Relaxed structures: AuIr on amorphous SiO2

The learned potential PET-MAD made the oxide and the electrode by melting and quenching. DFT then relaxed the atoms toward forces of 0.1 eV/Å.

A periodic stack of oxide and electrode (Au39Ir39O68Si34), relaxed in r2SCAN:
180
Lattice="10.5 0 0 0 10.5 0 0 0 26.6567" pbc="T T T"
Si 4.607 1.399 0.063
Si 1.466 7.633 0.151
O 5.739 8.009 0.194
O 0.99 6.086 0.314
Si 4.272 8.754 0.345
O 3.177 2.06 0.366
O 8.219 9.156 0.382
O 7.524 3.508 0.606
Si 1.98 2.863 1.088
Si 7.123 8.198 1.06
O 5.679 1.691 1.229
O 1.074 8.611 1.387
O 7.923 6.843 1.542
Si 7.035 2.404 1.757
O 0.988 1.896 1.913
O 3.918 8.893 1.906
O 8.135 1.247 2.121
O 2.624 3.94 2.124
O 6.593 8.886 2.413
Si 0.81 9.174 2.909
O 9.734 9.674 2.904
Si 5.081 9.033 2.979
Si 8.221 6.459 3.086
O 6.643 3.074 3.191
Si 8.805 0.442 3.394
O 1.585 0.004 3.489
Si 0.953 1.526 3.493
O 9.404 5.369 3.549
Si 2.752 3.919 3.746
O 5.076 10.487 3.652
O 6.836 5.991 3.795
O 1.397 7.946 3.817
O 4.794 7.816 3.967
O 9.923 1.452 4.051
O 8.883 7.573 4.14
O 4.236 3.493 4.19
O 1.758 2.714 4.272
O 2.453 5.428 4.28
O 7.637 0.045 4.482
Si 5.748 3.085 4.556
Si 6.059 0.144 4.943
Si 1.951 6.854 4.89
Si 9.561 6.293 4.96
O 5.798 1.678 5.388
Si 6.816 5.708 5.412
O 6.33 4.184 5.592
O 0.519 6.438 5.638
Si 4.764 7.895 5.571
O 3.16 7.505 5.824
O 5.475 9.388 5.891
O 8.361 5.836 5.98
O 5.764 6.734 6.117
Au 0.552 8.966 7.224
Au 9.479 2.716 7.325
Au 7.383 1.242 8.296
Au 2.22 0.286 8.42
Au 4.9 0.264 8.415
Au 3.597 2.809 8.427
Au 7.242 3.915 8.541
Au 7.615 9.075 8.474
Au 9.903 5.059 8.824
Au 9.894 0.315 8.857
Au 4.862 5.264 9.049
Au 0.991 2.676 9.119
Au 2.147 5.23 9.082
Au 2.34 7.972 9.126
Au 7.454 6.507 9.221
Au 5.081 8.043 9.202
Au 9.941 7.786 9.403
Au 5.505 2.449 10.27
Au 9.033 2.82 10.505
Au 6.547 10.344 10.77
Au 1.045 9.811 10.897
Au 3.744 10.225 10.921
Ir 2.796 2.375 11.272
Au 6.579 4.846 11.371
Ir 9.204 5.826 11.425
Ir 1.189 6.834 11.44
Ir 0.864 4.245 11.511
Ir 9.135 0.192 11.606
Ir 3.559 4.9 11.568
Ir 3.808 7.525 11.651
Au 6.705 7.833 11.741
Ir 0.49 1.738 12.273
Ir 7.207 1.974 12.412
Ir 9.45 8.239 12.415
Ir 4.786 3.015 12.885
Ir 9.296 3.624 13.12
Ir 5.159 0.488 13.193
Ir 1.473 8.623 13.248
Ir 2.53 0.423 13.314
Ir 2.287 3.435 13.542
Ir 5.309 6.282 13.455
Ir 7.602 10.043 13.526
Ir 0.042 5.959 13.623
Ir 2.708 6.215 13.586
Ir 7.89 6.286 13.697
Ir 4.039 8.782 14.014
Ir 6.865 3.968 14.053
Ir 10.2 0.05 14.163
Ir 8.287 1.857 14.884
Ir 0.353 2.505 14.976
Ir 4.334 4.411 15.049
Ir 6.53 8.155 14.96
Ir 3.917 1.766 15.115
Ir 10.232 8.089 15.08
Ir 6.108 0.293 15.521
Ir 9.087 4.503 15.485
Au 1.501 5.015 15.739
Ir 2.096 8.282 15.692
Ir 1.729 0.451 15.757
Ir 4.311 6.871 15.759
Ir 8.467 9.724 15.965
Ir 6.065 2.855 16.134
Ir 8.396 6.834 16.181
Ir 3.92 9.901 16.467
Au 2.337 2.709 17.232
Au 10.379 0.18 17.727
Au 7.771 1.377 17.749
Au 10.111 2.959 17.714
Au 4.568 4.608 17.768
Au 7.475 4.299 17.877
Au 6.233 6.84 17.866
Au 4.764 1.555 18.097
Au 0.827 8.038 18.069
Au 6.116 9.56 18.067
Au 9.839 5.695 18.178
Au 3.561 7.715 18.188
Au 1.996 5.341 18.386
Au 8.615 8.378 18.424
O 2.563 9.887 20.473
O 2.549 2.241 20.682
O 3.86 4.722 20.722
O 7.07 0.596 20.802
O 4.255 7.479 20.881
O 9.145 9.253 20.944
Si 3.736 9.012 21.235
Si 2.16 0.782 21.28
O 5.026 2.447 21.28
O 4.83 10.223 21.331
O 0.55 0.702 21.405
Si 3.612 3.251 21.413
Si 5.733 1.05 21.623
Si 4.158 6.028 21.683
Si 7.808 9.926 21.653
Si 10.097 10.081 22.038
O 6.751 8.873 22.3
O 5.459 5.547 22.601
O 2.88 6.101 22.692
O 3.137 8.731 22.721
O 8.767 0.205 22.761
O 2.896 0.776 22.761
O 3.076 3.551 22.934
O 6.304 1.254 23.138
O 0.385 9.164 23.096
Si 3.301 9.999 23.706
Si 2.8 4.916 23.807
Si 6.138 8.78 23.825
O 4.888 9.83 24.117
O 5.484 7.388 24.238
Si 5.511 5.777 24.255
Si 6.637 1.777 24.626
O 7.618 3.062 24.612
O 1.372 4.982 24.564
O 7.516 8.934 24.641
Si 0.632 9.407 24.681
O 4.098 5.146 24.799
O 2.135 10.043 24.847
O 6.747 5.307 25.229
O 5.202 2.045 25.349
O 9.881 10.246 25.293
O 0.64 8.016 25.467
O 7.437 0.765 25.609
Si 8.322 9.928 25.623
Si 7.844 4.182 25.773
O 9.382 4.775 25.759
Si 0.517 4.879 25.963
O 3.058 7.842 26.431
O 4.397 10.3 26.543
O 1.036 3.518 26.631

A periodic stack of oxide and electrode (Au39Ir39O68Si34), relaxed in r2SCAN:
180
Lattice="10.5 0 0 0 10.5 0 0 0 27.3512" pbc="T T T"
O 1.383 6.602 0.106
O 3.571 0.707 0.224
O 2.63 4.291 0.722
O 5.232 9.258 0.985
Si 6.633 8.479 1.134
O 10.002 8.272 1.186
Si 0.474 6.998 1.399
O 7.782 9.557 1.474
Si 4.189 10.395 1.451
O 10.126 5.634 1.661
O 1.643 2.046 2.028
O 10.005 0.307 2.068
Si 2.392 3.508 2.142
Si 9.249 9.376 2.126
O 2.936 9.589 2.091
O 6.478 7.338 2.309
O 4.932 1.009 2.366
O 9.852 3.024 2.52
Si 0.202 1.626 2.708
O 1.394 7.467 2.664
Si 10.334 4.547 2.85
O 3.779 3.277 2.932
O 3.925 7.277 3.02
O 1.447 4.434 3.087
Si 2.685 8.333 3.08
Si 5.413 7.681 3.479
Si 4.509 1.979 3.578
O 9.019 8.788 3.627
O 5.53 9.311 3.781
O 9.64 5.249 4.093
O 0.448 1.179 4.261
O 5.769 2.584 4.412
O 2.582 9.015 4.548
O 3.551 1.12 4.555
O 8.487 2.627 4.731
O 7.203 4.87 5.083
O 5.685 7.358 5.075
Si 7.01 3.227 5.167
Si 8.797 8.689 5.239
Si 8.725 5.481 5.386
Si 5.802 9.007 5.398
Si 3.152 10.29 5.402
O 8.793 7.094 5.676
O 7.357 9.333 5.729
Si 0.331 0.541 5.755
O 9.967 9.655 5.841
Au 3.069 4.077 6.114
O 4.561 9.79 6.131
O 1.853 0.245 6.285
Si 8.977 2.818 6.319
O 9.379 4.417 6.49
O 10.086 1.702 6.664
O 7.344 2.758 6.752
Au 5.032 5.488 7.354
Au 3.013 7.383 7.658
Au 1.598 5.11 8.11
Au 5.741 7.869 8.457
Au 3.876 3.334 8.606
Au 0.596 8.244 8.756
Au 8.413 8.005 8.982
Au 7.131 5.355 9.193
Au 6.407 2.427 9.267
Au 1.309 2.773 9.455
Au 9.859 5.674 9.527
Au 9.045 0.085 9.651
Au 9.066 2.935 9.694
Au 6.332 10.098 9.842
Au 3.905 0.927 9.948
Au 3.456 8.768 9.89
Au 1.224 0.102 10.08
Au 4.498 5.832 10.131
Au 1.778 6.527 10.597
Ir 4.358 3.271 11.268
Au 6.756 7.427 11.285
Ir 7.157 3.972 11.54
Ir 0.396 4.127 11.641
Ir 6.616 1.477 11.831
Au 0.105 8.617 11.762
Ir 9.849 1.47 11.97
Ir 2.033 2.092 12.113
Ir 8.879 5.697 12.059
Ir 8.093 9.82 12.197
Ir 3.828 7.513 12.343
Ir 3 10.009 12.295
Ir 2.769 4.947 12.506
Ir 5.546 9.664 12.737
Ir 5.296 5.201 12.775
Ir 4.379 1.515 13.218
Ir 0.562 6.179 13.427
Ir 9.127 3.458 13.537
Ir 8.674 7.75 13.485
Ir 0.777 0.191 13.598
Ir 8.11 1.196 13.922
Ir 6.356 3.148 13.958
Ir 5.982 7.45 13.988
Ir 1.941 8.323 13.986
Ir 1.2 3.684 14.118
Ir 7.607 5.478 14.45
Ir 3.837 3.783 14.583
Ir 3.73 6.405 14.676
Ir 3.893 9.934 14.839
Ir 2.452 1.605 15.062
Ir 9.175 9.811 15.238
Ir 6.561 9.958 15.156
Ir 10.313 1.84 15.38
Ir 9.975 5.028 15.486
Ir 10.445 7.555 15.527
Ir 5.067 1.632 15.693
Ir 7.991 3.169 15.853
Ir 7.757 7.705 15.872
Ir 1.25 9.874 15.981
Au 5.62 4.935 16.231
Ir 5.033 7.989 16.26
Ir 2.375 7.546 16.468
Au 1.626 3.604 16.868
Au 7.742 0.89 17.316
Au 2.624 1.073 17.859
Au 9.35 6.255 17.852
Au 10.408 0.859 18.026
Au 9.58 3.505 18.006
Au 4.048 3.508 18.102
Au 9.058 8.943 18.084
Au 6.825 3.44 18.316
Au 1.434 5.9 18.323
Au 4.065 6.235 18.268
Au 6.754 6.264 18.346
Au 5.275 1.023 18.391
Au 6.451 9.006 18.445
Au 3.795 9.094 18.436
Au 1.149 8.837 18.598
O 0.164 3.604 20.26
O 2.482 2.535 21.051
O 4.971 1.334 21.226
O 6.096 6.087 21.232
Si 0.897 2.534 21.321
O 0.319 1.024 21.39
O 0.07 8.74 21.438
Si 10.191 4.576 21.536
O 8.579 4.665 21.505
Si 3.933 2.539 21.731
O 4.625 3.976 21.737
O 0.264 6.079 21.803
Si 7.537 5.814 21.998
O 8.408 7.173 22.072
Si 10.01 7.444 22.266
Si 0.21 10.162 22.263
Si 5.285 5.266 22.437
O 0.437 3.526 22.566
Si 4.907 0.668 22.738
O 4.181 9.726 22.844
O 3.849 1.862 23.231
O 1.552 10.038 23.164
O 9.339 10.169 23.162
O 6.713 5.136 23.278
O 4.143 5.92 23.348
O 6.276 0.746 23.588
O 10.163 7.842 23.862
Si 2.905 9.494 23.854
O 2.8 7.934 24.261
Si 9.203 9.073 24.385
O 7.762 8.369 24.614
O 10.402 2.003 24.669
Si 3.842 6.768 24.7
O 5.243 7.465 25.139
Si 6.37 0.877 25.218
O 3.226 10.333 25.182
O 7.84 1.45 25.626
Si 6.504 8.339 25.64
Si 9.445 1.15 25.732
O 5.078 1.73 25.723
O 9.613 10.01 25.664
O 3.191 5.78 25.824
O 6.132 9.901 25.83
O 2.367 2.206 25.852
Si 0.817 2.658 25.902
Si 3.571 1.15 26.045
O 0.928 4.276 26.104
Si 2.041 5.232 26.858
O 10.293 1.863 26.978
O 6.952 7.749 27.078

A periodic stack of oxide and electrode (Au39Ir39O68Si34), relaxed in r2SCAN:
180
Lattice="10.5 0 0 0 10.5 0 0 0 27.8557" pbc="T T T"
Si 2.741 5.791 0.07
Si 1.476 9.986 0.432
O 1.162 5.939 0.47
Si 0.145 7.216 0.485
O 0.367 2.48 0.552
O 0.972 8.534 0.889
O 6.136 8.901 1.033
O 3.571 4.992 1.238
Si 3.749 3.366 1.387
O 9.42 7.089 1.527
O 1.525 0.45 1.728
Si 1.062 1.995 1.951
O 2.404 2.872 2.149
O 5.014 2.77 2.194
O 6.861 0.737 2.311
Si 6.575 9.608 2.401
Si 9.043 7.604 3.009
O 7.903 8.797 2.972
Si 6.1 1.971 3.09
O 0.012 2.142 3.183
O 5.157 9.498 3.21
O 7.016 3.142 3.735
O 10.477 7.968 3.743
O 8.519 6.292 3.801
O 2.948 0.62 4.285
Si 4.453 10.438 4.324
O 5.434 1.23 4.388
O 10.248 4.293 4.639
Si 10.218 2.656 4.711
O 4.332 5.213 5.027
Si 9.214 5.497 5.035
O 1.967 6.322 5.042
Si 0.746 7.426 5.084
Si 7.39 3.344 5.311
O 8.731 2.342 5.389
O 0.916 1.96 5.578
O 4.321 9.404 5.554
Si 2.425 1.353 5.681
O 1.435 8.743 5.711
O 7.961 4.794 5.768
O 3.442 2.603 5.921
O 10.054 6.615 5.881
Si 3.279 6.098 6.006
O 5.947 3.333 6.149
Si 4.388 3.908 6.076
Si 2.918 9.079 6.33
O 2.553 0.149 6.815
O 3.396 7.538 6.799
O 3.507 4.883 7.15
Au 6.593 5.89 8.439
Au 8.649 7.717 8.399
Au 6.279 9.281 8.644
Au 6.932 3.07 8.651
Au 8.271 0.69 8.933
Au 0.19 5.888 8.904
Au 9.866 3.081 9.134
Au 2.128 3.935 9.172
Au 4.299 2.188 9.342
Au 10.405 9.515 9.364
Au 1.652 1.254 9.637
Au 1.968 7.776 9.743
Au 4.731 7.286 9.834
Au 3.76 9.93 9.911
Au 8.446 5.356 10.418
Au 5.49 4.408 10.63
Au 6.11 0.624 10.777
Au 7.349 7.95 10.771
Ir 7.866 2.745 11.13
Au 9.934 0.994 11.248
Au 0.533 4.555 11.362
Au 3.051 5.627 11.395
Au 10.085 7.552 11.471
Au 3.026 2.923 11.754
Ir 1.499 9.743 11.784
Ir 3.516 8.198 12.252
Ir 5.522 6.431 12.491
Ir 3.724 0.373 12.605
Ir 5.734 2.501 12.758
Au 6.041 9.217 12.81
Ir 7.527 4.672 12.856
Ir 7.831 0.932 13.093
Ir 9.637 2.988 13.156
Ir 7.952 7.32 13.298
Ir 9.851 9.696 13.392
Ir 1.266 1.201 13.483
Ir 9.967 5.701 13.63
Ir 1.334 7.92 13.672
Ir 1.521 3.957 13.938
Ir 3.348 6.237 14.072
Ir 3.603 2.386 14.379
Ir 5.305 4.483 14.36
Ir 5.506 0.655 14.687
Ir 3.674 9.011 14.679
Ir 7.544 2.892 14.851
Ir 5.707 7.222 14.957
Ir 9.605 1.201 15.105
Au 7.688 9.542 15.091
Ir 7.831 5.595 15.299
Ir 9.748 7.795 15.292
Ir 1.12 9.896 15.403
Ir 9.928 3.969 15.614
Ir 1.203 6.071 15.578
Ir 1.47 2.228 15.907
Ir 3.227 4.428 16.011
Ir 3.448 0.544 16.265
Ir 5.306 2.75 16.387
Ir 3.483 7.155 16.523
Ir 5.445 9.277 16.607
Ir 5.631 5.434 16.834
Ir 7.424 7.536 16.943
Au 7.397 1.09 17.117
Ir 9.64 6.034 17.236
Ir 7.77 3.852 17.268
Ir 1.138 8.002 17.348
Au 9.52 9.875 17.333
Au 9.961 2.185 17.839
Au 1.51 0.298 18.173
Au 2.905 2.745 18.237
Au 1.72 5.34 18.313
Au 5.092 0.795 18.617
Au 3.446 8.925 18.61
Au 5.447 3.609 18.997
Au 4.277 6.202 19.092
Au 9.066 7.901 19.127
Au 6.232 8.64 19.143
Au 7.138 5.849 19.216
Au 9.669 4.507 19.318
O 7.822 1.847 20.575
O 10.272 0.21 21.132
O 10.191 2.865 21.205
Si 9.286 1.503 21.326
O 0.314 7.929 21.461
O 0.935 5.224 21.844
O 5.883 0.527 21.889
Si 7.005 1.705 22.02
Si 0.03 9.416 22.125
Si 0.187 3.862 22.378
Si 0.9 6.746 22.453
O 8.465 1.367 22.755
O 9.105 9.253 22.838
O 2.369 7.27 22.921
O 6.313 2.824 23.005
O 4.003 9.372 23.037
O 1.317 9.651 23.12
Si 5.29 10.315 23.245
O 1.115 2.946 23.347
O 9.42 4.354 23.289
Si 2.61 8.741 23.595
O 10.446 6.679 23.777
O 6.583 9.522 23.8
Si 8.168 9.41 24.121
O 4.878 1.023 24.259
Si 5.744 2.391 24.489
Si 9.859 5.347 24.513
O 8.309 8.033 24.895
Si 1.056 3.095 24.966
O 8.683 0.098 25.085
O 4.868 3.523 25.232
O 2.694 8.579 25.21
O 0.615 4.634 25.261
O 6.939 2.036 25.508
O 2.47 2.649 25.56
O 8.658 5.627 25.552
O 10.465 2.187 25.706
Si 7.779 0.852 26.191
Si 8.531 7.129 26.173
Si 3.634 3.489 26.28
O 5.02 8.616 26.418
O 3.059 4.969 26.563
Si 3.438 8.573 26.658
O 9.952 7.415 26.894
O 6.907 10.192 26.856
O 7.28 7.442 27.138
O 0.423 0.122 27.242
Si 10.261 1.595 27.191
Si 6.35 8.766 27.311
O 8.667 1.492 27.372
O 2.908 9.83 27.54
O 3.225 7.279 27.597
O 3.942 2.802 27.719

A periodic stack of oxide and electrode (Au39Ir39O68Si34), relaxed in r2SCAN:
180
Lattice="10.5 0 0 0 10.5 0 0 0 26.8083" pbc="T T T"
Si 0.913 2.294 0.017
Si 6.932 4.012 0.179
O 5.62 4.948 0.202
Si 4.123 5.395 0.612
O 10.032 2.769 0.729
O 8.241 4.75 0.777
O 7.846 9.134 1.021
O 2.09 2.199 1.079
O 6.743 2.69 1.092
O 0.277 5.214 1.339
O 4.091 6.83 1.363
Si 2.99 8.015 1.379
Si 9.569 4.137 1.466
O 3.524 4.324 1.649
O 1.576 7.444 1.901
O 4.481 1.889 2.004
Si 3.163 2.822 2.094
O 9.437 7.324 2.108
Si 0.33 6.525 2.296
Si 8.7 8.736 2.333
Si 5.986 2.263 2.45
O 3.461 9.183 2.364
O 9.849 9.782 2.751
O 9.324 3.943 3.069
O 6.843 1.097 3.204
O 5.842 3.488 3.533
O 7.631 8.736 3.546
O 0.369 1.436 3.626
O 2.549 2.896 3.585
O 6.913 6.199 3.749
O 0.383 5.949 3.825
Si 3.922 9.285 3.895
Si 10.184 0.06 4.133
O 4.318 0.332 4.155
O 5.128 8.241 4.156
Si 6.624 7.733 4.268
Si 10.032 4.658 4.359
Si 1.369 2.33 4.533
Si 7.376 0.979 4.752
O 8.801 0.339 4.915
O 2.768 8.985 4.963
Si 6.036 3.324 5.138
O 0.515 3.606 5.105
O 0.567 9.823 5.235
O 7.422 2.496 5.346
Si 7.366 5.766 5.28
O 8.864 5.181 5.371
O 6.3 0.209 5.722
Si 4.746 0.763 5.667
O 1.946 1.357 5.686
O 4.824 2.408 5.73
O 7.109 7.315 5.822
O 6.255 4.74 5.869
Si 2.07 10.162 5.971
O 3.724 0.05 6.671
Au 2.3 6.89 6.816
Au 1.423 9.119 8.034
Au 3.003 4.619 8.101
Au 0.3 5.599 8.155
Au 7.209 1.445 8.32
Au 6.902 8.387 8.289
Au 4.431 2.215 8.483
Au 1.585 2.29 8.518
Au 9.435 3.116 8.525
Au 4.395 7.033 8.529
Au 9.813 0.401 8.656
Au 5.674 4.606 9.16
Au 9.518 8.061 9.227
Au 4.125 9.746 9.245
Au 8.352 5.544 9.381
Au 1.348 7.065 10.331
Ir 7.754 9.945 10.255
Au 1.508 0.042 10.35
Ir 5.718 1.145 10.524
Au 0.595 4.122 10.528
Ir 6.285 6.996 10.524
Ir 7.537 3.105 10.555
Au 3.332 4.982 10.889
Au 3.098 2.253 10.982
Ir 3.776 7.774 11.196
Ir 9.554 0.719 11.491
Ir 5.797 9.331 11.721
Ir 8.056 7.99 12.051
Ir 0.025 8.743 12.065
Ir 5.481 3.316 12.234
Ir 7.536 5.194 12.161
Ir 9.996 6.061 12.294
Ir 9.32 3.227 12.417
Ir 7.294 1.379 12.54
Ir 5.146 5.983 12.526
Ir 2.656 9.727 12.626
Ir 4.589 0.85 12.83
Au 1.21 1.572 12.881
Au 1.618 4.471 13.095
Ir 1.953 7.227 13.166
Ir 4.366 8.098 13.726
Ir 8.842 10.147 13.72
Ir 6.79 7.27 14.285
Ir 9.373 7.586 14.278
Ir 6.27 9.972 14.261
Au 3.364 2.753 14.366
Ir 6.197 4.641 14.371
Ir 8.86 4.786 14.442
Ir 0.914 9.343 14.425
Ir 6.099 2.069 14.702
Ir 8.689 2.201 14.743
Ir 3.678 5.585 14.794
Au 3.373 0.088 15.257
Au 0.747 2.767 15.27
Au 0.804 5.759 15.393
Ir 2.624 7.877 15.714
Ir 9.988 0.323 15.915
Ir 5.205 8.494 16.132
Ir 7.914 9.096 16.082
Ir 4.895 3.647 16.415
Ir 8.304 6.523 16.399
Ir 7.441 4.013 16.529
Ir 5.7 6.019 16.498
Ir 10.422 8.246 16.555
Ir 5.946 0.513 16.651
Au 2.374 4.19 17.197
Au 9.948 4.223 17.426
Au 8.236 1.736 17.601
Au 3.655 1.649 17.664
Au 1.974 9.771 17.665
Au 0.874 1.86 17.928
Au 3.6 6.978 18.082
Au 0.976 6.437 18.296
Au 4.531 9.651 18.636
Au 6.288 7.302 18.739
Au 9.944 10.145 18.658
Au 9.014 7.506 18.841
Au 7.274 9.859 18.759
O 4.415 4.039 19.817
O 6.983 3.189 20.721
O 2.108 2.297 20.78
O 9.813 3.325 20.852
Si 3.216 3.556 20.881
Si 5.584 4.009 21.02
O 1.914 4.588 21.11
Si 0.884 3.296 21.366
O 8.601 1.103 21.469
Si 8.383 2.721 21.459
O 5.999 5.508 21.51
O 10.03 9.256 21.564
O 8.12 7.092 21.657
O 4.417 3.375 22.039
Si 9.124 8.132 22.388
Si 9.273 10.489 22.418
Si 6.866 6.442 22.503
O 0.707 2.969 22.941
O 8.112 3.116 22.995
O 8.263 9.372 23.094
O 6.081 7.698 23.151
O 9.958 7.258 23.46
O 10.141 0.644 23.618
O 7.437 5.553 23.721
O 1.702 5.081 23.898
Si 8.116 4.172 24.21
Si 0.671 3.898 24.252
O 2.647 7.417 24.362
O 4.343 9.438 24.369
Si 5.702 8.489 24.51
O 9.668 4.408 24.576
Si 10.254 7.641 25.017
O 0.497 9.079 24.99
Si 10.367 0.051 25.126
Si 2.086 6.087 25.078
Si 3.57 8.335 25.304
O 6.766 9.312 25.359
O 7.274 3.598 25.455
O 1.263 3.287 25.607
O 4.961 7.462 25.553
O 0.68 6.56 25.759
O 8.863 7.809 25.816
O 8.953 10.484 25.888
O 0.831 0.875 26.081
O 3.11 5.476 26.151
Si 8.086 9.176 26.241
O 2.855 8.674 26.704

A periodic stack of oxide and electrode (Au39Ir39O68Si34), relaxed in r2SCAN:
180
Lattice="10.5 0 0 0 10.5 0 0 0 27.6266" pbc="T T T"
O 6.009 4.138 0.032
Si 1.077 5.785 0.205
O 1.672 1.497 0.396
Si 0.754 2.853 0.548
O 4.921 7.727 0.563
O 7.605 9.31 0.682
O 1.194 9.402 0.824
O 1.34 4.318 0.859
O 0.621 6.858 1.337
Si 5.923 4.856 1.464
O 7.169 5.965 1.594
O 10.153 2.642 1.731
O 4.432 5.461 1.685
Si 4.282 7.083 1.889
Si 1.313 8.21 1.924
O 6.687 0.557 2.227
O 2.841 7.743 2.19
Si 7.801 9.834 2.172
O 9.305 10.394 2.429
O 6.51 4.051 2.796
Si 7.648 5.26 3.016
O 9.176 4.748 3.053
Si 9.952 3.335 3.184
O 5.186 7.396 3.157
O 7.555 8.653 3.275
O 0.62 8.768 3.297
Si 5.878 0.79 3.582
Si 10.375 10.182 3.648
O 1.065 0.814 3.825
O 4.51 1.61 3.889
O 0.909 3.434 3.931
Si 6.485 7.664 4.047
O 9.063 2.394 4.145
O 5.471 9.809 4.1
O 7.333 6.269 4.234
O 6.936 1.327 4.671
Si 1.259 2.115 4.827
O 9.474 10.399 5.012
Si 4.053 1.451 5.481
Si 9.234 1.465 5.479
O 2.675 2.239 5.564
O 5.863 7.957 5.572
Si 5.327 9.488 5.705
O 3.935 10.358 5.949
O 0.187 1.954 6.046
Si 6.674 1.307 6.284
O 5.248 2.101 6.421
O 8.175 1.746 6.7
O 6.416 10.247 6.655
Au 2.801 5.415 7.228
Au 5.616 5.665 7.653
Au 8.016 6.63 8.444
Au 0.057 5.307 8.502
Au 2.746 7.774 8.478
Au 10.355 8.124 8.568
Au 0.121 2.352 8.707
Au 1.562 10.33 8.73
Au 5.541 8.098 9.046
Au 3.616 1.515 9.334
Au 5.594 3.392 9.323
Au 2.284 3.897 9.357
Au 6.068 0.345 9.852
Au 8.125 2.237 9.874
Au 4.171 5.749 9.956
Au 9.886 0.094 10.282
Au 7.871 8.683 10.375
Ir 3.579 9.447 10.41
Au 7.55 4.91 10.566
Ir 9.745 6.566 10.859
Ir 1.411 8.033 10.871
Ir 10.239 3.875 10.995
Ir 1.522 1.989 11.171
Ir 1.619 5.606 11.7
Ir 6.096 2.519 11.936
Ir 3.566 3.499 11.874
Ir 3.77 7.401 11.991
Ir 4.032 0.884 12.069
Ir 5.724 9.174 12.129
Ir 7.959 0.459 12.172
Ir 1.642 10.193 12.218
Ir 5.521 5.217 12.362
Ir 9.807 8.736 12.443
Ir 8.503 3.026 12.592
Ir 7.723 6.902 12.605
Ir 9.811 5.372 13.146
Ir 10.386 1.274 13.252
Ir 1.307 3.524 13.333
Ir 1.563 7.587 13.476
Ir 3.279 5.353 13.738
Ir 3.672 9.365 13.731
Ir 5.818 0.684 13.933
Ir 5.486 7.297 13.927
Ir 7.624 9.116 13.972
Ir 4.989 3.297 14.134
Ir 2.448 1.154 14.176
Ir 7.367 4.86 14.151
Ir 8.295 1.088 14.712
Ir 9.764 7.53 14.75
Ir 0.636 9.796 14.708
Ir 9.609 3.366 14.885
Ir 0.998 5.481 15.126
Ir 2.685 3.385 15.474
Au 3.198 7.391 15.688
Ir 4.386 1.474 15.939
Au 5.281 5.411 16.024
Au 5.264 9.383 16.015
Au 6.835 2.947 16.077
Au 7.232 7.382 16.069
Ir 8.972 9.592 16.141
Ir 1.414 1.249 16.457
Au 9.037 5.41 16.678
Ir 9.525 1.53 16.854
Au 0.817 7.307 17.191
Au 0.591 3.723 17.411
Au 2.924 5.271 17.601
Au 3.149 10.427 18.027
Au 3.158 2.65 18.223
Au 0.407 9.862 18.171
Au 8.859 7.672 18.311
Au 5.81 1.574 18.398
Au 8.172 3.27 18.384
Au 3.252 7.803 18.447
Au 5.969 6.844 18.536
Au 5.521 4.223 18.563
Au 8.164 0.014 18.653
Au 5.54 9.458 18.785
Au 7.392 8.514 20.422
O 9.101 4.013 20.455
O 1.003 5.348 20.715
O 1.06 2.613 20.774
Si 0.182 3.96 21.015
O 2.242 0.184 21.696
O 2.29 7.811 21.732
Si 1.724 6.249 21.913
Si 1.354 1.549 21.995
Si 8.542 4.338 22.004
O 8.43 5.95 22.143
O 9.355 8.373 22.121
O 10.359 0.835 22.219
O 2.859 5.186 22.424
O 7.214 3.614 22.546
Si 2.16 9.262 22.541
O 10.04 3.905 22.574
Si 9.843 9.852 22.742
O 0.508 6.455 22.946
Si 9.469 6.93 22.924
O 2.14 2.573 23.082
O 4.641 3.373 23.344
Si 3.092 3.904 23.428
O 0.74 9.307 23.376
O 8.446 10.168 23.467
Si 6.197 3.075 23.721
O 3.211 9.437 23.757
O 6.532 1.485 23.953
Si 7.832 0.7 24.526
O 9.05 6.817 24.471
O 9.031 1.757 24.859
O 2.815 4.662 24.878
O 6.525 3.816 25.107
O 2.288 7.44 25.07
Si 2.771 9.008 25.266
Si 3.024 6.088 25.654
O 4.605 6.447 25.792
O 7.598 10.36 25.892
O 1.745 10.051 26.006
Si 9.15 6.515 26.054
O 4.117 9.032 26.149
O 6.571 8.049 26.194
Si 9.378 1.963 26.423
O 8.042 5.401 26.464
Si 7.196 4.024 26.557
O 0.033 5.88 26.603
Si 5.053 7.793 26.595
O 0.071 3.008 26.702
O 9.054 8.028 26.656
Si 7.752 8.987 26.758
O 9.98 0.547 27.045
O 8.046 2.702 27.018
O 2.528 6.081 27.195
Si 1.043 0.104 27.381
